Relaxed structures: amorphous Al0.8Zr0.2O1.37N0.15 on 4H-SiC

The learned potential PET-MAD made the insulator by melting and quenching. DFT then relaxed each cell, the stacks only partly.

A periodic stack with two interfaces, and hydrogen caps where the channel is cut (Al36C120H24N8O72Si120Zr9), relaxed in r2SCAN:
389
Lattice="9.2284 5.328 0 -9.2284 5.328 0 0 0 44.8214" pbc="T T T"
Si -1.564 2.628 0.016
Si 0.054 5.328 0.018
Si 6.126 5.319 0.01
Si 4.566 2.704 0.056
Si 3.091 5.342 0.093
C 3.053 1.762 0.605
C -7.679 4.449 0.568
C -4.583 4.439 0.587
C -1.517 4.44 0.559
C 1.55 4.419 0.619
C -3.093 7.121 0.609
C 0.039 7.108 0.583
C 3.103 7.121 0.632
C 6.138 7.095 0.628
C -1.551 9.754 0.588
C -0.032 1.752 0.652
C 4.612 4.456 0.681
Si -0.006 1.767 2.52
Si -7.687 4.442 2.481
Si -4.609 4.44 2.493
Si -1.534 4.44 2.499
Si 1.537 4.434 2.521
Si 4.617 4.443 2.545
Si -6.16 7.093 2.501
Si -3.081 7.106 2.502
Si 0.011 7.108 2.493
Si 3.083 7.112 2.516
Si 6.147 7.101 2.52
Si -1.541 9.763 2.496
C -1.538 0.888 3.142
C 1.538 0.888 3.142
C -6.152 3.552 3.142
C -3.076 3.552 3.142
C 0 3.552 3.142
C 3.076 3.552 3.142
C 6.152 3.552 3.142
C -4.614 6.216 3.142
C -1.538 6.216 3.142
C 1.538 6.216 3.142
C 4.614 6.216 3.142
C 0 8.88 3.142
Si -1.538 0.888 5.036
Si 1.538 0.888 5.036
Si -6.152 3.552 5.036
Si -3.076 3.552 5.036
Si 0 3.552 5.036
Si 3.076 3.552 5.036
Si 6.152 3.552 5.036
Si -4.614 6.216 5.036
Si -1.538 6.216 5.036
Si 1.538 6.216 5.036
Si 4.614 6.216 5.036
Si 0 8.88 5.036
C -3.076 1.776 5.666
C 0 1.776 5.666
C 3.076 1.776 5.666
C -7.69 4.44 5.666
C -4.614 4.44 5.666
C -1.538 4.44 5.666
C 1.538 4.44 5.666
C 4.614 4.44 5.666
C 7.69 4.44 5.666
C -3.076 7.104 5.666
C 0 7.104 5.666
C 3.076 7.104 5.666
Si -3.076 1.776 7.554
Si 0 1.776 7.554
Si 3.076 1.776 7.554
Si -7.69 4.44 7.554
Si -4.614 4.44 7.554
Si -1.538 4.44 7.554
Si 1.538 4.44 7.554
Si 4.614 4.44 7.554
Si 7.69 4.44 7.554
Si -3.076 7.104 7.554
Si 0 7.104 7.554
Si 3.076 7.104 7.554
C 0 0 8.178
C -4.614 2.664 8.178
C -1.538 2.664 8.178
C 1.538 2.664 8.178
C 4.614 2.664 8.178
C -6.152 5.328 8.178
C -3.076 5.328 8.178
C 0 5.328 8.178
C 3.076 5.328 8.178
C 6.152 5.328 8.178
C -1.538 7.992 8.178
C 1.538 7.992 8.178
Si 0 0 10.071
Si -4.614 2.664 10.071
Si -1.538 2.664 10.071
Si 1.538 2.664 10.071
Si 4.614 2.664 10.071
Si -6.152 5.328 10.071
Si -3.076 5.328 10.071
Si 0 5.328 10.071
Si 3.076 5.328 10.071
Si 6.152 5.328 10.071
Si -1.538 7.992 10.071
Si 1.538 7.992 10.071
C -3.076 1.776 10.702
C 0 1.776 10.702
C 3.076 1.776 10.702
C -7.69 4.44 10.702
C -4.614 4.44 10.702
C -1.538 4.44 10.702
C 1.538 4.44 10.702
C 4.614 4.44 10.702
C 7.69 4.44 10.702
C -3.076 7.104 10.702
C 0 7.104 10.702
C 3.076 7.104 10.702
H -3.076 1.776 11.772
H 0 1.776 11.772
H 3.076 1.776 11.772
H -7.69 4.44 11.772
H -4.614 4.44 11.772
H -1.538 4.44 11.772
H 1.538 4.44 11.772
H 4.614 4.44 11.772
H 7.69 4.44 11.772
H -3.076 7.104 11.772
H 0 7.104 11.772
H 3.076 7.104 11.772
H -3.076 1.776 15.632
H 0 1.776 15.632
H 3.076 1.776 15.632
H -7.69 4.44 15.632
H -4.614 4.44 15.632
H -1.538 4.44 15.632
H 1.538 4.44 15.632
H 4.614 4.44 15.632
H 7.69 4.44 15.632
H -3.076 7.104 15.632
H 0 7.104 15.632
H 3.076 7.104 15.632
C -3.076 1.776 16.702
C 0 1.776 16.702
C 3.076 1.776 16.702
C -7.69 4.44 16.702
C -4.614 4.44 16.702
C -1.538 4.44 16.702
C 1.538 4.44 16.702
C 4.614 4.44 16.702
C 7.69 4.44 16.702
C -3.076 7.104 16.702
C 0 7.104 16.702
C 3.076 7.104 16.702
Si 0 0 17.333
Si -4.614 2.664 17.333
Si -1.538 2.664 17.333
Si 1.538 2.664 17.333
Si 4.614 2.664 17.333
Si -6.152 5.328 17.333
Si -3.076 5.328 17.333
Si 0 5.328 17.333
Si 3.076 5.328 17.333
Si 6.152 5.328 17.333
Si -1.538 7.992 17.333
Si 1.538 7.992 17.333
C 0 0 19.227
C -4.614 2.664 19.227
C -1.538 2.664 19.227
C 1.538 2.664 19.227
C 4.614 2.664 19.227
C -6.152 5.328 19.227
C -3.076 5.328 19.227
C 0 5.328 19.227
C 3.076 5.328 19.227
C 6.152 5.328 19.227
C -1.538 7.992 19.227
C 1.538 7.992 19.227
Si -3.076 1.776 19.85
Si 0 1.776 19.85
Si 3.076 1.776 19.85
Si -7.69 4.44 19.85
Si -4.614 4.44 19.85
Si -1.538 4.44 19.85
Si 1.538 4.44 19.85
Si 4.614 4.44 19.85
Si 7.69 4.44 19.85
Si -3.076 7.104 19.85
Si 0 7.104 19.85
Si 3.076 7.104 19.85
C -3.076 1.776 21.738
C 0 1.776 21.738
C 3.076 1.776 21.738
C -7.69 4.44 21.738
C -4.614 4.44 21.738
C -1.538 4.44 21.738
C 1.538 4.44 21.738
C 4.614 4.44 21.738
C 7.69 4.44 21.738
C -3.076 7.104 21.738
C 0 7.104 21.738
C 3.076 7.104 21.738
Si -1.538 0.888 22.369
Si 1.538 0.888 22.369
Si -6.152 3.552 22.369
Si -3.076 3.552 22.369
Si 0 3.552 22.369
Si 3.076 3.552 22.369
Si 6.152 3.552 22.369
Si -4.614 6.216 22.369
Si -1.538 6.216 22.369
Si 1.538 6.216 22.369
Si 4.614 6.216 22.369
Si 0 8.88 22.369
C -1.538 0.888 24.262
C 1.538 0.888 24.262
C -6.152 3.552 24.262
C -3.076 3.552 24.262
C 0 3.552 24.262
C 3.076 3.552 24.262
C 6.152 3.552 24.262
C -4.614 6.216 24.262
C -1.538 6.216 24.262
C 1.538 6.216 24.262
C 4.614 6.216 24.262
C 0 8.88 24.262
Si -3.076 1.778 24.902
Si 0 1.772 24.886
Si 3.076 1.78 24.881
Si -4.614 4.432 24.915
Si -1.537 4.438 24.906
Si 1.539 4.439 24.878
Si 4.623 4.44 24.918
Si 7.69 4.443 24.899
Si -3.078 7.102 24.879
Si -0.002 7.108 24.906
Si 3.077 7.104 24.905
Si 1.532 9.758 24.909
C -3.081 7.097 26.741
C -3.063 1.785 26.782
C 0.005 1.769 26.778
C 3.066 1.786 26.756
C -4.621 4.423 26.814
C -1.526 4.439 26.818
C 1.542 4.435 26.755
C 7.69 4.45 26.801
C -0.016 7.121 26.824
C 3.076 7.088 26.789
C 1.519 9.745 26.823
C 4.639 4.436 26.855
Si -0.007 0.006 27.442
Si -1.53 2.659 27.392
Si 1.532 2.668 27.358
Si -6.167 5.33 27.371
Si -3.088 5.329 27.421
Si 0.023 5.337 27.408
Si 3.077 5.307 27.394
Si -4.611 7.951 27.414
Si -1.588 8.005 27.374
Si 6.179 5.365 27.469
Si 1.56 7.963 27.459
Si 4.618 7.958 27.503
O 1.427 2.728 29.042
O 0.242 5.416 29.038
O -6.318 5.456 28.973
O -3.062 5.45 29.024
O -4.575 7.735 29.041
O -0.147 0.137 29.108
O -1.484 2.543 29.071
O 2.956 5.251 29.055
O 6.405 5.483 29.125
O 1.629 7.767 29.127
O -1.756 8.088 29.062
N 4.639 7.694 29.178
Al -2.971 1.946 30.042
Al 3.161 6.827 30.004
Al -2.852 6.877 30.015
Al -0.024 1.859 30.072
Al 1.587 4.467 30.109
Al 7.646 4.497 30.154
Al 0.182 6.941 30.244
Zr -5.958 6.735 30.408
O -1.383 6.185 30.941
O -0.148 8.7 30.877
O 1.614 6.118 31.048
O 0.16 3.605 31.076
O -1.412 0.988 31.176
O 1.294 1.255 31.229
O 2.836 3.488 31.212
O 6.359 4.012 31.349
O -4.107 6.923 31.319
O -2.801 3.36 31.397
O -5.908 4.828 31.443
O 4.135 6.833 31.533
Al -1.363 4.5 31.585
Zr 1.352 9.673 31.755
Zr -4.722 3.362 32.296
Zr 4.908 3.344 32.388
Al 1.541 2.893 32.481
O 2.24 8.231 32.808
Al -0.998 0.989 32.95
O 3.014 2.003 33.2
O 0.287 10.467 33.235
O -0.108 2.453 33.403
O -1.36 4.876 33.383
O 1.435 4.503 33.516
O -4.248 5.137 33.59
Zr 2.599 6.332 33.646
O -2.859 7.687 33.78
O 4.159 4.605 33.943
O 4.623 7.534 33.974
O 6.968 5.578 34.081
Al -2.692 5.835 34.115
Al -5.618 6.085 34.218
Al -0.06 3.989 34.35
Al -1.999 9.07 34.694
Al 5.813 6.717 34.941
O -6.781 4.935 35.043
Al 0.641 10.234 34.99
N -0.352 8.765 35.294
N 1.962 6.782 35.556
Al 4.385 4.32 35.681
O 0.171 0.948 35.858
O -2.451 2.487 35.933
N -2.527 5.402 35.917
O -5.072 6.602 35.862
O 5.958 3.607 35.999
O 4.801 5.987 36.149
N 0.013 3.79 36.214
Al 0.507 7.695 36.444
Al -5.868 5.171 36.544
Al -0.788 2.095 36.631
Al -3.194 3.892 36.761
O 3.008 4.435 36.784
Al 3.2 6.291 36.843
Zr -3.037 7.147 36.974
O -4.933 3.748 37.093
Al -0.907 5.123 37.222
Al 1.459 3.894 37.428
N -0.967 6.971 37.525
O 1.34 8.222 38.043
O -6.5 5.259 38.199
O -1.093 1.795 38.287
O -2.298 4.411 38.27
O 0.59 5.07 38.426
O -4.296 7.125 38.415
O 3.475 6.935 38.479
O 2.05 2.7 38.609
Al 2.984 8.789 38.578
Al -5.91 6.764 38.884
Zr 0.081 7.023 39.329
Al -1.328 1.949 39.925
Al -2.576 4.622 40.023
Al 3.348 6.771 40.212
O -0.712 8.562 40.268
Al 1.81 2.865 40.384
O -4.03 5.379 40.532
O 3.243 8.572 40.458
O -2.639 2.96 40.642
O -6.267 6.876 40.606
O -1.286 5.727 40.675
O 0.174 2.427 40.814
O 1.667 6.461 40.751
O 5.572 3.45 41.173
O 2.633 4.144 41.224
O 4.635 6.112 41.17
O 7.524 6.091 41.203
Zr -1.804 9.344 41.661
Zr -4.739 6.518 41.904
Al 6.048 7.051 42.02
Al 4.384 4.47 42.089
Al 1.704 5.378 42.135
Al -6.02 3.554 42.268
Al -0.177 1.692 42.423
Al -1.388 6.173 42.379
N -5.9 5.242 43.014
O -4.514 2.679 43.08
O 0.144 5.391 43.102
O 9.093 5.382 43.143
O -2.898 5.509 43.126
N -1.459 7.869 43.059
O 1.893 8.027 43.129
O -1.667 2.425 43.181
O 1.205 2.549 43.204
O 5.942 5.354 43.166
O 4.385 2.886 43.252
O 3.092 5.336 43.263
Si -6.12 5.326 44.719
Si 1.599 8.011 44.746
Si 1.49 2.621 44.805
Si -4.586 2.667 44.787
Si -3.059 5.358 44.787
Si -1.526 7.978 44.753
Si -0.013 10.634 44.792

A periodic stack with two interfaces, and hydrogen caps where the channel is cut (Al36C120H24N8O72Si120Zr9), relaxed in r2SCAN:
389
Lattice="9.2284 5.328 0 -9.2284 5.328 0 0 0 45.2951" pbc="T T T"
Si 4.633 2.696 0.001
Si -3.102 5.34 0.03
Si 3.093 5.345 0.031
Si 6.161 5.35 0.015
Si 1.581 2.663 0.07
Si -6.125 5.317 0.063
C -3.061 1.801 0.604
C 0.02 1.788 0.619
C -1.549 4.451 0.635
C 1.528 4.455 0.577
C 4.62 4.458 0.644
C -3.087 7.117 0.641
C -0.014 7.111 0.592
C 3.085 7.099 0.644
C -1.509 9.771 0.564
C 1.546 9.757 0.593
C -4.612 4.437 0.664
C -6.121 7.104 0.651
Si -3.075 1.784 2.497
Si 0.002 1.775 2.513
Si -4.614 4.436 2.528
Si -1.542 4.441 2.514
Si 1.532 4.446 2.504
Si 4.616 4.445 2.521
Si -6.141 7.102 2.53
Si -3.08 7.106 2.515
Si -0.005 7.104 2.492
Si 3.081 7.102 2.513
Si -1.527 9.766 2.487
Si 1.536 9.762 2.501
C -1.538 0.888 3.142
C 1.538 0.888 3.142
C -6.152 3.552 3.142
C -3.076 3.552 3.142
C 0 3.552 3.142
C 3.076 3.552 3.142
C 6.152 3.552 3.142
C -4.614 6.216 3.142
C -1.538 6.216 3.142
C 1.538 6.216 3.142
C 4.614 6.216 3.142
C 0 8.88 3.142
Si -1.538 0.888 5.036
Si 1.538 0.888 5.036
Si -6.152 3.552 5.036
Si -3.076 3.552 5.036
Si 0 3.552 5.036
Si 3.076 3.552 5.036
Si 6.152 3.552 5.036
Si -4.614 6.216 5.036
Si -1.538 6.216 5.036
Si 1.538 6.216 5.036
Si 4.614 6.216 5.036
Si 0 8.88 5.036
C -3.076 1.776 5.666
C 0 1.776 5.666
C 3.076 1.776 5.666
C -7.69 4.44 5.666
C -4.614 4.44 5.666
C -1.538 4.44 5.666
C 1.538 4.44 5.666
C 4.614 4.44 5.666
C 7.69 4.44 5.666
C -3.076 7.104 5.666
C 0 7.104 5.666
C 3.076 7.104 5.666
Si -3.076 1.776 7.554
Si 0 1.776 7.554
Si 3.076 1.776 7.554
Si -7.69 4.44 7.554
Si -4.614 4.44 7.554
Si -1.538 4.44 7.554
Si 1.538 4.44 7.554
Si 4.614 4.44 7.554
Si 7.69 4.44 7.554
Si -3.076 7.104 7.554
Si 0 7.104 7.554
Si 3.076 7.104 7.554
C 0 0 8.178
C -4.614 2.664 8.178
C -1.538 2.664 8.178
C 1.538 2.664 8.178
C 4.614 2.664 8.178
C -6.152 5.328 8.178
C -3.076 5.328 8.178
C 0 5.328 8.178
C 3.076 5.328 8.178
C 6.152 5.328 8.178
C -1.538 7.992 8.178
C 1.538 7.992 8.178
Si 0 0 10.071
Si -4.614 2.664 10.071
Si -1.538 2.664 10.071
Si 1.538 2.664 10.071
Si 4.614 2.664 10.071
Si -6.152 5.328 10.071
Si -3.076 5.328 10.071
Si 0 5.328 10.071
Si 3.076 5.328 10.071
Si 6.152 5.328 10.071
Si -1.538 7.992 10.071
Si 1.538 7.992 10.071
C -3.076 1.776 10.702
C 0 1.776 10.702
C 3.076 1.776 10.702
C -7.69 4.44 10.702
C -4.614 4.44 10.702
C -1.538 4.44 10.702
C 1.538 4.44 10.702
C 4.614 4.44 10.702
C 7.69 4.44 10.702
C -3.076 7.104 10.702
C 0 7.104 10.702
C 3.076 7.104 10.702
H -3.076 1.776 11.772
H 0 1.776 11.772
H 3.076 1.776 11.772
H -7.69 4.44 11.772
H -4.614 4.44 11.772
H -1.538 4.44 11.772
H 1.538 4.44 11.772
H 4.614 4.44 11.772
H 7.69 4.44 11.772
H -3.076 7.104 11.772
H 0 7.104 11.772
H 3.076 7.104 11.772
H -3.076 1.776 15.632
H 0 1.776 15.632
H 3.076 1.776 15.632
H -7.69 4.44 15.632
H -4.614 4.44 15.632
H -1.538 4.44 15.632
H 1.538 4.44 15.632
H 4.614 4.44 15.632
H 7.69 4.44 15.632
H -3.076 7.104 15.632
H 0 7.104 15.632
H 3.076 7.104 15.632
C -3.076 1.776 16.702
C 0 1.776 16.702
C 3.076 1.776 16.702
C -7.69 4.44 16.702
C -4.614 4.44 16.702
C -1.538 4.44 16.702
C 1.538 4.44 16.702
C 4.614 4.44 16.702
C 7.69 4.44 16.702
C -3.076 7.104 16.702
C 0 7.104 16.702
C 3.076 7.104 16.702
Si 0 0 17.333
Si -4.614 2.664 17.333
Si -1.538 2.664 17.333
Si 1.538 2.664 17.333
Si 4.614 2.664 17.333
Si -6.152 5.328 17.333
Si -3.076 5.328 17.333
Si 0 5.328 17.333
Si 3.076 5.328 17.333
Si 6.152 5.328 17.333
Si -1.538 7.992 17.333
Si 1.538 7.992 17.333
C 0 0 19.227
C -4.614 2.664 19.227
C -1.538 2.664 19.227
C 1.538 2.664 19.227
C 4.614 2.664 19.227
C -6.152 5.328 19.227
C -3.076 5.328 19.227
C 0 5.328 19.227
C 3.076 5.328 19.227
C 6.152 5.328 19.227
C -1.538 7.992 19.227
C 1.538 7.992 19.227
Si -3.076 1.776 19.85
Si 0 1.776 19.85
Si 3.076 1.776 19.85
Si -7.69 4.44 19.85
Si -4.614 4.44 19.85
Si -1.538 4.44 19.85
Si 1.538 4.44 19.85
Si 4.614 4.44 19.85
Si 7.69 4.44 19.85
Si -3.076 7.104 19.85
Si 0 7.104 19.85
Si 3.076 7.104 19.85
C -3.076 1.776 21.738
C 0 1.776 21.738
C 3.076 1.776 21.738
C -7.69 4.44 21.738
C -4.614 4.44 21.738
C -1.538 4.44 21.738
C 1.538 4.44 21.738
C 4.614 4.44 21.738
C 7.69 4.44 21.738
C -3.076 7.104 21.738
C 0 7.104 21.738
C 3.076 7.104 21.738
Si -1.538 0.888 22.369
Si 1.538 0.888 22.369
Si -6.152 3.552 22.369
Si -3.076 3.552 22.369
Si 0 3.552 22.369
Si 3.076 3.552 22.369
Si 6.152 3.552 22.369
Si -4.614 6.216 22.369
Si -1.538 6.216 22.369
Si 1.538 6.216 22.369
Si 4.614 6.216 22.369
Si 0 8.88 22.369
C -1.538 0.888 24.262
C 1.538 0.888 24.262
C -6.152 3.552 24.262
C -3.076 3.552 24.262
C 0 3.552 24.262
C 3.076 3.552 24.262
C 6.152 3.552 24.262
C -4.614 6.216 24.262
C -1.538 6.216 24.262
C 1.538 6.216 24.262
C 4.614 6.216 24.262
C 0 8.88 24.262
Si -3.075 1.779 24.923
Si -0.004 1.783 24.895
Si -4.615 4.436 24.882
Si -1.535 4.439 24.889
Si 1.537 4.437 24.88
Si 4.615 4.433 24.887
Si -6.151 7.104 24.863
Si -3.077 7.101 24.88
Si -0.001 7.105 24.918
Si 3.08 7.104 24.893
Si -1.542 9.762 24.901
Si 1.526 9.759 24.887
C -6.156 7.094 26.735
C -0.009 1.791 26.778
C -4.63 4.434 26.767
C -1.542 4.439 26.761
C 1.544 4.428 26.75
C 4.614 4.42 26.798
C -3.083 7.087 26.754
C -0.003 7.103 26.835
C 3.088 7.097 26.786
C 1.5 9.747 26.776
C -1.559 9.751 26.797
C -3.078 1.782 26.873
Si -6.195 5.318 27.299
Si 1.543 2.654 27.37
Si -3.076 5.311 27.353
Si 0.004 5.303 27.436
Si 3.061 5.318 27.35
Si 6.155 5.315 27.412
Si 9.187 5.344 27.41
Si -4.617 7.94 27.38
Si 1.55 7.975 27.425
Si -4.634 2.686 27.471
Si -1.521 2.697 27.458
Si -1.561 7.972 27.459
O -6.344 5.376 28.942
O 1.665 2.577 29.013
O 3.139 5.266 29.038
O -3.075 5.365 29.005
O 9.006 5.443 28.99
O -4.713 2.883 29.118
O -1.488 2.862 29.1
N 0.176 5.159 29.109
O 5.962 5.202 29.095
O -1.765 7.883 29.07
O 1.776 7.913 29.073
N -4.658 7.875 29.182
Al 4.459 4.323 29.723
Al -6.221 6.965 29.799
Al -3.04 6.964 29.837
Al -6.305 3.755 30.058
Al -0.088 3.524 30.192
Zr 1.449 6.007 30.324
Zr -3.166 3.736 30.598
Al 0.119 0.26 30.658
Al 6.455 5.577 30.795
O -5.031 4.714 30.866
O 1.423 9.787 30.951
O 0.301 1.945 31.163
O 1.397 4.224 31.271
O -1.348 4.324 31.323
O 4.888 4.838 31.333
O -2.661 1.854 31.36
O 7.908 4.831 31.444
O -3.119 6.484 31.501
O 2.996 1.777 31.555
O 0.172 7.031 31.605
O 2.791 7.75 31.59
Al 1.16 8.425 32.036
Al 1.59 2.706 32.2
O -3.851 3.548 32.607
Zr -4.771 5.675 32.664
Zr -1.155 5.873 32.89
Al 4.551 4.93 33.181
Al 3.794 7.957 33.171
Al -2.675 2.176 33.257
O 4.94 6.633 33.495
O 0.66 9.244 33.477
Zr -1.321 9.832 33.53
O 5.952 3.994 33.599
O -5.958 4.299 33.752
O 1.208 2.343 33.896
N 3.01 4.397 33.884
O -3.084 5.621 33.879
O 0.308 5.399 34
O -1.428 7.631 33.968
N -1.385 1.037 34.061
O -5.121 7.101 34.148
O -1.777 3.518 34.284
O 2.42 7.341 34.381
Al 2.783 2.787 34.686
Al 1.916 5.616 34.685
Al 1.888 9.043 34.744
Al -0.406 2.418 34.812
Zr -3.212 7.591 34.889
Al -2.844 4.531 35.292
O -3.957 3.609 36.234
O 1.282 9.612 36.212
O -2.792 6.03 36.273
O 2.705 2.483 36.422
O -0.013 2.971 36.395
O 5.978 3.522 36.353
O 1.914 5.197 36.492
Al 1.401 3.548 37.169
O -0.329 6.459 37.153
Al 1.277 6.465 37.579
Al -1.878 6.165 37.787
Al 1.661 9.511 37.885
Al -6.114 7.088 38.006
O 2.406 7.863 37.996
Al 6.003 3.498 38.054
Zr -4.368 4.049 38.096
O -6.126 5.316 38.105
O 4.523 2.671 38.64
O -2.031 7.691 38.684
N -2.821 5.02 38.848
N 1.929 2.939 38.913
O 6.652 4.848 38.952
O 4.778 7.61 39.043
O 1.491 5.932 39.225
O 0.482 9.492 39.186
O 4.015 5.328 39.256
Al 3.114 6.883 39.411
Al 5.61 6.101 39.541
Al 3.527 3.719 39.716
Zr -1.001 8.641 40.105
Al 1.1 2.583 40.548
Al -3.026 5.381 40.628
Al 1.148 5.927 40.933
O 6.014 6.639 41.118
O -4.505 4.702 41.193
O 2.692 6.909 41.194
O 2.077 1.353 41.299
O -0.482 2.239 41.309
O -0.169 7.086 41.259
O 4.182 3.654 41.39
O -2.822 7.061 41.406
N 1.315 4.199 41.592
O 7.25 4.25 41.609
O -1.598 4.854 41.56
Zr 7.403 6.248 42.296
Al -3.412 8.51 42.294
Al -0.461 3.788 42.378
Al -1.412 6.426 42.501
Al 2.871 3.789 42.645
Al -4.591 4.47 42.876
Al -7.474 6.23 42.889
Al 3.083 7.13 42.897
O 0.227 0.22 43.581
O -1.382 2.704 43.633
N -4.767 2.779 43.555
O -0.281 5.32 43.618
O 3.091 5.365 43.627
O -1.758 7.816 43.626
O 1.626 7.79 43.65
O 1.803 2.582 43.699
O 4.581 2.887 43.651
O -3.242 5.333 43.701
O -6.1 5.358 43.664
O 6.205 5.357 43.696
Si -4.62 2.678 45.241
Si -9.188 5.349 45.246
Si -1.52 2.692 45.288
Si -0.05 5.345 45.261
Si -1.567 7.976 45.252
Si 1.545 7.96 45.255
